Relaxed structures from a DFT study of Fe on Cu's site at the coherent twin boundary on (111) in Cu (Fm-3m)

They can include metastable forms and reference structures, such as a clean host or a free molecule. Learned potentials proposed many of the starting structures, and made any amorphous part.

A guest at one site (Cu191Fe, net moment 3.1 μB), relaxed in r2SCAN:
192
Lattice="7.5852 -4.3793 0 0 8.7586 0 0 0 33.0426" pbc="T T T"
Cu 5.058 -2.92 2.06
Cu 1.27 -0.733 2.062
Cu 3.796 -0.732 2.062
Cu 6.321 -0.726 2.062
Cu 0 1.466 2.062
Cu 2.528 1.459 2.06
Cu 5.053 1.457 2.062
Cu 3.789 3.648 2.062
Cu 6.315 3.646 2.062
Cu 1.264 3.653 2.062
Cu 0 5.84 2.06
Cu 2.532 5.837 2.062
Cu 6.322 -3.65 4.124
Cu 2.532 -1.462 4.128
Cu 5.058 -1.46 4.126
Cu 1.263 0.729 4.124
Cu 3.791 0.729 4.126
Cu 6.321 0.731 4.126
Cu 0 2.924 4.128
Cu 2.527 2.919 4.126
Cu 5.053 2.917 4.128
Cu 1.264 5.111 4.126
Cu 3.794 5.108 4.126
Cu 0 7.3 4.124
Cu 3.794 -2.191 6.191
Cu 6.321 -2.19 6.187
Cu 0 0 6.189
Cu 2.528 0 6.187
Cu 5.057 0 6.189
Cu 1.264 2.189 6.187
Cu 3.791 2.189 6.191
Cu 6.321 2.19 6.187
Cu 0 4.381 6.191
Cu 2.528 4.379 6.189
Cu 5.057 4.379 6.187
Cu 1.264 6.569 6.187
Cu 5.058 -2.92 8.258
Cu 1.264 -0.73 8.257
Cu 3.792 -0.73 8.257
Cu 6.321 -0.731 8.257
Cu 0 1.46 8.257
Cu 2.527 1.459 8.258
Cu 5.057 1.46 8.257
Cu 1.264 3.649 8.257
Cu 3.793 3.65 8.257
Cu 6.321 3.649 8.257
Cu 0 5.84 8.258
Cu 2.528 5.839 8.257
Cu 3.793 -2.19 10.326
Cu 6.322 -2.19 10.326
Cu 0 0 10.324
Cu 2.528 0 10.326
Cu 5.057 0 10.325
Cu 1.264 2.19 10.326
Cu 3.793 2.19 10.326
Cu 6.321 2.19 10.326
Cu 0 4.379 10.326
Cu 2.528 4.379 10.325
Cu 5.057 4.379 10.326
Cu 1.264 6.569 10.326
Cu 6.321 -3.65 12.388
Cu 2.529 -1.46 12.389
Cu 5.057 -1.46 12.388
Cu 1.264 0.73 12.388
Cu 3.793 0.73 12.388
Cu 6.321 0.73 12.388
Cu 0 2.92 12.389
Cu 2.528 2.92 12.388
Cu 5.057 2.919 12.389
Cu 1.265 5.109 12.388
Cu 3.793 5.109 12.388
Cu 0 7.299 12.388
Cu 5.057 -2.92 14.452
Cu 1.264 -0.73 14.452
Cu 3.793 -0.73 14.452
Cu 6.321 -0.73 14.452
Cu 0 1.46 14.452
Cu 2.528 1.46 14.452
Cu 5.057 1.459 14.452
Cu 1.264 3.65 14.452
Cu 3.792 3.65 14.452
Cu 6.321 3.649 14.452
Cu 0 5.839 14.452
Cu 2.528 5.839 14.452
Cu 3.793 -2.19 16.516
Cu 6.321 -2.19 16.516
Cu 0 0 16.516
Cu 2.529 0 16.516
Cu 5.057 0 16.516
Cu 1.264 2.19 16.516
Cu 3.793 2.19 16.516
Cu 6.321 2.19 16.516
Cu 0 4.379 16.516
Cu 2.528 4.379 16.516
Cu 5.057 4.379 16.516
Cu 1.264 6.569 16.516
Cu 6.321 -3.649 18.579
Cu 2.528 -1.46 18.58
Cu 5.057 -1.459 18.579
Cu 1.264 0.73 18.579
Cu 3.793 0.73 18.579
Cu 6.321 0.73 18.579
Cu 0 2.919 18.58
Cu 2.528 2.92 18.579
Cu 5.057 2.92 18.58
Cu 1.264 5.109 18.579
Cu 3.792 5.109 18.579
Cu 0 7.299 18.579
Cu 5.057 -2.919 20.642
Cu 1.264 -0.73 20.643
Cu 3.793 -0.73 20.643
Cu 6.321 -0.73 20.643
Cu 0 1.459 20.643
Cu 2.529 1.46 20.642
Cu 5.057 1.46 20.643
Cu 1.265 3.649 20.643
Cu 3.793 3.65 20.643
Cu 6.321 3.65 20.643
Cu 0 5.839 20.642
Cu 2.528 5.839 20.643
Cu 3.793 -2.19 22.706
Cu 6.321 -2.19 22.705
Cu 0 0 22.707
Cu 2.528 0 22.705
Cu 5.057 0 22.707
Cu 1.264 2.189 22.705
Cu 3.793 2.19 22.706
Cu 6.322 2.19 22.705
Cu 0 4.379 22.706
Cu 2.528 4.379 22.707
Cu 5.057 4.38 22.705
Cu 1.264 6.569 22.705
Cu 6.321 -3.649 24.775
Cu 2.527 -1.459 24.773
Cu 5.057 -1.46 24.775
Cu 1.264 0.73 24.775
Cu 3.792 0.73 24.775
Cu 6.321 0.731 24.775
Cu 0 2.918 24.773
Cu 2.528 2.919 24.775
Cu 5.058 2.92 24.773
Cu 1.264 5.11 24.775
Cu 3.793 5.109 24.775
Cu 0 7.299 24.775
Cu 3.791 -2.189 26.84
Cu 6.321 -2.19 26.844
Cu 0 0 26.842
Cu 2.528 0 26.844
Cu 5.057 0 26.842
Cu 1.264 2.189 26.844
Cu 3.794 2.191 26.84
Cu 6.321 2.19 26.844
Cu 0 4.377 26.84
Cu 2.528 4.379 26.842
Cu 5.057 4.379 26.844
Cu 1.264 6.569 26.844
Cu 5.053 -2.917 28.903
Cu 1.263 -0.729 28.907
Cu 3.791 -0.729 28.906
Cu 6.321 -0.731 28.906
Cu 0 1.459 28.907
Cu 2.532 1.462 28.903
Cu 5.058 1.46 28.906
Cu 1.264 3.648 28.906
Cu 6.322 3.65 28.907
Cu 3.794 3.65 28.906
Cu 0 5.835 28.903
Cu 2.527 5.84 28.906
Cu 6.315 -3.646 30.97
Cu 2.528 -1.459 30.971
Cu 5.053 -1.457 30.969
Cu 1.27 0.733 30.97
Cu 3.796 0.732 30.969
Cu 6.321 0.726 30.969
Cu 0 2.919 30.971
Cu 2.532 2.922 30.969
Cu 5.058 2.92 30.971
Cu 1.264 5.105 30.969
Cu 3.789 5.111 30.969
Cu 0 7.292 30.97
Cu 3.793 -2.19 33.037
Cu 6.316 -2.18 33.037
Fe 0 0 33.037
Cu 2.539 0 33.037
Cu 5.057 0 33.037
Cu 1.27 2.199 33.037
Cu 3.793 2.19 33.037
Cu 6.316 2.18 33.037
Cu 0 4.379 33.037
Cu 2.528 4.379 33.037
Cu 5.046 4.379 33.037
Cu 1.27 6.56 33.037
